Relaxed structures from a DFT study of HCN adsorbed on Si-terminated tetragonal MoSi2(112)

They can include metastable forms and reference structures, such as a clean host or a free molecule. Learned potentials proposed many of the starting structures, and made any amorphous part.

A slab (CHMo24NSi60), relaxed in rev-vdW-DF2 with the first 48 atoms held:
87
Lattice="12.8556 0 0 -3.222 9.6417 0 0 0 22.5" pbc="T T F"
Si 3.178 3.18 6
Si 9.606 3.18 6
Si -0.039 6.394 6
Si 6.389 6.394 6
Si 3.172 9.608 6
Si 9.6 9.608 6
Si 5.609 2.397 6.673
Si 12.036 2.397 6.673
Si 2.392 5.611 6.673
Si 8.82 5.611 6.673
Si -0.825 8.825 6.673
Si 5.603 8.825 6.673
Mo 1.581 1.583 7.321
Mo 8.009 1.583 7.321
Mo 4.793 4.797 7.321
Mo 11.22 4.797 7.321
Mo 1.576 8.011 7.321
Mo 8.004 8.011 7.321
Si 3.982 0.769 7.968
Si 10.41 0.769 7.968
Si 0.765 3.983 7.968
Si 7.193 3.983 7.968
Si 3.977 7.197 7.968
Si 10.404 7.197 7.968
Si 3.196 3.199 8.641
Si 9.624 3.199 8.641
Si -0.02 6.413 8.641
Si 6.407 6.413 8.641
Si 3.191 9.627 8.641
Si 9.619 9.627 8.641
Mo 5.597 2.385 9.289
Mo 12.024 2.385 9.289
Mo 2.38 5.599 9.289
Mo 8.808 5.599 9.289
Mo -0.836 8.813 9.289
Mo 5.591 8.813 9.289
Si 1.57 1.571 9.937
Si 7.997 1.571 9.937
Si 4.781 4.785 9.937
Si 11.209 4.785 9.937
Si 1.564 7.999 9.937
Si 7.992 7.999 9.937
Si 4 0.787 10.609
Si 10.428 0.787 10.609
Si 0.784 4.001 10.609
Si 7.212 4.001 10.609
Si 3.995 7.215 10.609
Si 10.423 7.215 10.609
Mo 3.199 3.191 11.272
Mo 9.62 3.19 11.278
Mo -0.038 6.396 11.264
Mo 6.388 6.414 11.277
Mo 3.189 9.625 11.27
Mo 9.607 9.615 11.272
Si 5.602 2.403 11.849
Si -0.787 2.375 11.867
Si 8.827 5.608 11.86
Si 2.377 5.653 11.882
Si -0.806 8.82 11.864
Si 5.609 8.826 11.858
Si 4.807 4.804 12.647
Si 1.574 1.578 12.715
Si 7.995 1.58 12.682
Si 11.205 4.826 12.655
Si 7.986 8.043 12.722
Si 1.527 7.973 12.852
Mo 0.878 3.991 13.104
Mo 4.023 0.823 13.17
Mo 10.466 0.84 13.219
Mo 7.214 4.043 13.182
Mo 3.99 7.245 13.199
Mo 10.427 7.231 13.164
Si 12.802 0.01 13.883
Si 3.205 3.175 13.863
Si 9.473 3.22 13.852
Si 6.306 6.437 13.878
Si -0.135 6.557 13.942
Si 3.155 9.627 13.867
Si 5.692 2.417 14.337
Si 8.636 5.95 14.337
Si 5.554 9.031 14.331
Si 11.752 3.028 14.366
Si 2.61 5.458 14.441
Si -0.939 9.067 14.365
N 0.708 5.248 14.907
C 0.286 3.931 15.27
H 0.938 3.43 15.995

A slab (CHMo24NSi60), relaxed in rev-vdW-DF2 with the first 48 atoms held:
87
Lattice="12.8556 0 0 -3.222 9.6417 0 0 0 22.5" pbc="T T F"
Si 3.178 3.18 6
Si 9.606 3.18 6
Si -0.039 6.394 6
Si 6.389 6.394 6
Si 3.172 9.608 6
Si 9.6 9.608 6
Si 5.609 2.397 6.673
Si 12.036 2.397 6.673
Si 2.392 5.611 6.673
Si 8.82 5.611 6.673
Si -0.825 8.825 6.673
Si 5.603 8.825 6.673
Mo 1.581 1.583 7.321
Mo 8.009 1.583 7.321
Mo 4.793 4.797 7.321
Mo 11.22 4.797 7.321
Mo 1.576 8.011 7.321
Mo 8.004 8.011 7.321
Si 3.982 0.769 7.968
Si 10.41 0.769 7.968
Si 0.765 3.983 7.968
Si 7.193 3.983 7.968
Si 3.977 7.197 7.968
Si 10.404 7.197 7.968
Si 3.196 3.199 8.641
Si 9.624 3.199 8.641
Si -0.02 6.413 8.641
Si 6.407 6.413 8.641
Si 3.191 9.627 8.641
Si 9.619 9.627 8.641
Mo 5.597 2.385 9.289
Mo 12.024 2.385 9.289
Mo 2.38 5.599 9.289
Mo 8.808 5.599 9.289
Mo -0.836 8.813 9.289
Mo 5.591 8.813 9.289
Si 1.57 1.571 9.937
Si 7.997 1.571 9.937
Si 4.781 4.785 9.937
Si 11.209 4.785 9.937
Si 1.564 7.999 9.937
Si 7.992 7.999 9.937
Si 4 0.787 10.609
Si 10.428 0.787 10.609
Si 0.784 4.001 10.609
Si 7.212 4.001 10.609
Si 3.995 7.215 10.609
Si 10.423 7.215 10.609
Mo 3.185 3.201 11.264
Mo 9.615 3.183 11.269
Mo -0.03 6.402 11.271
Mo 6.402 6.412 11.267
Mo 3.189 9.613 11.289
Mo 9.614 9.614 11.255
Si 12.035 2.405 11.848
Si 5.615 2.401 11.868
Si 2.397 5.619 11.861
Si 8.819 5.604 11.855
Si -0.832 8.828 11.853
Si 5.581 8.829 11.937
Si 8.065 8.011 12.572
Si 1.566 1.569 12.716
Si 8.033 1.588 12.747
Si 4.792 4.813 12.671
Si 11.236 4.779 12.721
Si 1.561 8.002 12.702
Mo 3.979 0.818 13.141
Mo 10.47 0.785 13.162
Mo 0.805 4.015 13.169
Mo 7.236 4.03 13.154
Mo -2.417 7.235 13.179
Mo 4.008 7.232 13.266
Si 6.453 6.301 13.837
Si 6.291 0.256 13.874
Si 9.659 3.111 13.876
Si 3.185 3.17 13.855
Si 0.001 6.397 13.868
Si 9.629 9.567 13.861
Si -0.596 2.279 14.322
Si 9.096 5.437 14.333
Si 5.541 2.606 14.396
Si 2.46 5.555 14.354
Si -0.686 8.797 14.353
Si 6.234 8.582 14.478
N 3.494 8.644 14.971
C 4.654 8.114 15.371
H 4.635 7.4 16.211

A slab (CHMo24NSi60), relaxed in rev-vdW-DF2 with the first 48 atoms held:
87
Lattice="12.8556 0 0 -3.222 9.6417 0 0 0 22.5" pbc="T T F"
Si 3.178 3.18 6
Si 9.606 3.18 6
Si -0.039 6.394 6
Si 6.389 6.394 6
Si 3.172 9.608 6
Si 9.6 9.608 6
Si 5.609 2.397 6.673
Si 12.036 2.397 6.673
Si 2.392 5.611 6.673
Si 8.82 5.611 6.673
Si -0.825 8.825 6.673
Si 5.603 8.825 6.673
Mo 1.581 1.583 7.321
Mo 8.009 1.583 7.321
Mo 4.793 4.797 7.321
Mo 11.22 4.797 7.321
Mo 1.576 8.011 7.321
Mo 8.004 8.011 7.321
Si 3.982 0.769 7.968
Si 10.41 0.769 7.968
Si 0.765 3.983 7.968
Si 7.193 3.983 7.968
Si 3.977 7.197 7.968
Si 10.404 7.197 7.968
Si 3.196 3.199 8.641
Si 9.624 3.199 8.641
Si -0.02 6.413 8.641
Si 6.407 6.413 8.641
Si 3.191 9.627 8.641
Si 9.619 9.627 8.641
Mo 5.597 2.385 9.289
Mo 12.024 2.385 9.289
Mo 2.38 5.599 9.289
Mo 8.808 5.599 9.289
Mo -0.836 8.813 9.289
Mo 5.591 8.813 9.289
Si 1.57 1.571 9.937
Si 7.997 1.571 9.937
Si 4.781 4.785 9.937
Si 11.209 4.785 9.937
Si 1.564 7.999 9.937
Si 7.992 7.999 9.937
Si 4 0.787 10.609
Si 10.428 0.787 10.609
Si 0.784 4.001 10.609
Si 7.212 4.001 10.609
Si 3.995 7.215 10.609
Si 10.423 7.215 10.609
Mo 3.193 3.196 11.293
Mo 9.616 3.184 11.262
Mo -0.026 6.394 11.265
Mo 6.403 6.413 11.252
Mo 3.19 9.623 11.308
Mo 9.6 9.613 11.256
Si 8.825 5.61 11.847
Si -0.826 8.803 11.847
Si 5.604 8.831 11.848
Si 5.594 2.406 11.894
Si 12.019 2.414 11.851
Si 2.379 5.613 11.874
Si 4.854 4.837 12.498
Si 1.546 1.506 12.593
Si 8.025 1.582 12.72
Si 1.578 7.963 12.739
Si 8.014 7.991 12.735
Si 11.226 4.778 12.759
Mo 4.003 0.786 13.153
Mo 10.442 0.809 13.175
Mo 0.851 4.022 13.215
Mo 7.221 4.027 13.157
Mo -2.417 7.231 13.172
Mo 4.032 7.211 13.189
Si 9.642 3.154 13.868
Si -0.004 6.342 13.878
Si 6.408 6.337 13.861
Si 3.178 9.535 13.907
Si 9.638 9.554 13.871
Si 2.961 2.865 13.978
Si -0.543 2.254 14.317
Si 8.978 5.545 14.319
Si -0.556 8.682 14.327
Si 5.844 8.713 14.307
Si 5.822 2.226 14.383
Si 2.845 5.394 14.411
N 3.84 3.963 15.108
C 5.109 3.632 15.434
H 5.657 4.231 16.17

A slab (CHMo24NSi60), relaxed in rev-vdW-DF2 with the first 48 atoms held:
87
Lattice="12.8556 0 0 -3.222 9.6417 0 0 0 22.5" pbc="T T F"
Si 3.178 3.18 6
Si 9.606 3.18 6
Si -0.039 6.394 6
Si 6.389 6.394 6
Si 3.172 9.608 6
Si 9.6 9.608 6
Si 5.609 2.397 6.673
Si 12.036 2.397 6.673
Si 2.392 5.611 6.673
Si 8.82 5.611 6.673
Si -0.825 8.825 6.673
Si 5.603 8.825 6.673
Mo 1.581 1.583 7.321
Mo 8.009 1.583 7.321
Mo 4.793 4.797 7.321
Mo 11.22 4.797 7.321
Mo 1.576 8.011 7.321
Mo 8.004 8.011 7.321
Si 3.982 0.769 7.968
Si 10.41 0.769 7.968
Si 0.765 3.983 7.968
Si 7.193 3.983 7.968
Si 3.977 7.197 7.968
Si 10.404 7.197 7.968
Si 3.196 3.199 8.641
Si 9.624 3.199 8.641
Si -0.02 6.413 8.641
Si 6.407 6.413 8.641
Si 3.191 9.627 8.641
Si 9.619 9.627 8.641
Mo 5.597 2.385 9.289
Mo 12.024 2.385 9.289
Mo 2.38 5.599 9.289
Mo 8.808 5.599 9.289
Mo -0.836 8.813 9.289
Mo 5.591 8.813 9.289
Si 1.57 1.571 9.937
Si 7.997 1.571 9.937
Si 4.781 4.785 9.937
Si 11.209 4.785 9.937
Si 1.564 7.999 9.937
Si 7.992 7.999 9.937
Si 4 0.787 10.609
Si 10.428 0.787 10.609
Si 0.784 4.001 10.609
Si 7.212 4.001 10.609
Si 3.995 7.215 10.609
Si 10.423 7.215 10.609
Mo 3.183 3.191 11.251
Mo 9.613 3.188 11.262
Mo -0.012 6.417 11.316
Mo 6.392 6.402 11.264
Mo 3.188 9.615 11.256
Mo 9.609 9.628 11.284
Si 5.613 2.405 11.839
Si 5.598 8.828 11.85
Si 12.033 2.397 11.853
Si 2.384 5.62 11.855
Si 8.813 5.608 11.851
Si -0.806 8.808 11.878
Si 1.575 1.599 12.693
Si 8.01 1.572 12.732
Si 4.795 4.775 12.726
Si 11.201 4.784 12.695
Si 1.591 8.039 12.664
Si 7.999 7.999 12.732
Mo 4.012 0.822 13.139
Mo 10.434 7.222 13.14
Mo 10.447 0.809 13.18
Mo 0.808 4.021 13.177
Mo 7.229 4.023 13.178
Mo 4.01 7.231 13.171
Si 3.215 3.129 13.851
Si 9.613 3.203 13.86
Si 6.408 6.39 13.858
Si 3.167 9.576 13.851
Si 9.579 9.622 13.878
Si -0.15 6.294 13.982
Si 5.76 2.321 14.307
Si -0.814 2.502 14.338
Si 2.64 5.456 14.308
Si 8.91 5.659 14.341
Si 5.724 8.801 14.335
Si -0.955 9.079 14.402
C 0.241 7.24 15.671
N -0.278 8.379 15.912
H 0.888 6.732 16.415

A slab (CHMo24NSi60), relaxed in rev-vdW-DF2 with the first 48 atoms held:
87
Lattice="12.8556 0 0 -3.222 9.6417 0 0 0 22.5" pbc="T T F"
Si 3.178 3.18 6
Si 9.606 3.18 6
Si -0.039 6.394 6
Si 6.389 6.394 6
Si 3.172 9.608 6
Si 9.6 9.608 6
Si 5.609 2.397 6.673
Si 12.036 2.397 6.673
Si 2.392 5.611 6.673
Si 8.82 5.611 6.673
Si -0.825 8.825 6.673
Si 5.603 8.825 6.673
Mo 1.581 1.583 7.321
Mo 8.009 1.583 7.321
Mo 4.793 4.797 7.321
Mo 11.22 4.797 7.321
Mo 1.576 8.011 7.321
Mo 8.004 8.011 7.321
Si 3.982 0.769 7.968
Si 10.41 0.769 7.968
Si 0.765 3.983 7.968
Si 7.193 3.983 7.968
Si 3.977 7.197 7.968
Si 10.404 7.197 7.968
Si 3.196 3.199 8.641
Si 9.624 3.199 8.641
Si -0.02 6.413 8.641
Si 6.407 6.413 8.641
Si 3.191 9.627 8.641
Si 9.619 9.627 8.641
Mo 5.597 2.385 9.289
Mo 12.024 2.385 9.289
Mo 2.38 5.599 9.289
Mo 8.808 5.599 9.289
Mo -0.836 8.813 9.289
Mo 5.591 8.813 9.289
Si 1.57 1.571 9.937
Si 7.997 1.571 9.937
Si 4.781 4.785 9.937
Si 11.209 4.785 9.937
Si 1.564 7.999 9.937
Si 7.992 7.999 9.937
Si 4 0.787 10.609
Si 10.428 0.787 10.609
Si 0.784 4.001 10.609
Si 7.212 4.001 10.609
Si 3.995 7.215 10.609
Si 10.423 7.215 10.609
Mo 3.19 3.184 11.267
Mo 9.61 3.204 11.26
Mo -0.02 6.407 11.263
Mo 6.401 6.403 11.27
Mo 3.184 9.614 11.256
Mo 9.611 9.612 11.301
Si 5.603 2.405 11.845
Si 12.046 2.402 11.865
Si 2.395 5.601 11.852
Si 8.822 5.62 11.862
Si -0.848 8.834 11.91
Si 5.601 8.824 11.853
Si 1.642 8.007 12.565
Si 7.986 1.572 12.711
Si 4.81 4.783 12.722
Si 11.217 4.813 12.669
Si 8.008 8.018 12.713
Si 1.587 1.564 12.785
Mo 10.397 0.826 13.134
Mo 4.039 0.783 13.163
Mo 0.811 4.029 13.15
Mo 7.232 4.018 13.171
Mo 4.015 7.237 13.181
Mo -2.39 7.204 13.278
Si 9.595 3.178 13.846
Si 0.04 6.3 13.837
Si 12.683 0.281 13.916
Si 3.225 3.115 13.87
Si 6.431 6.417 13.86
Si 3.188 9.574 13.861
Si 5.813 2.296 14.319
Si 2.655 5.445 14.331
Si 11.932 2.649 14.381
Si 8.873 5.575 14.356
Si 5.695 8.85 14.354
Si -0.242 8.581 14.454
C 9.901 8.581 15.123
N -1.704 8.126 15.262
H 9.139 8.197 15.824
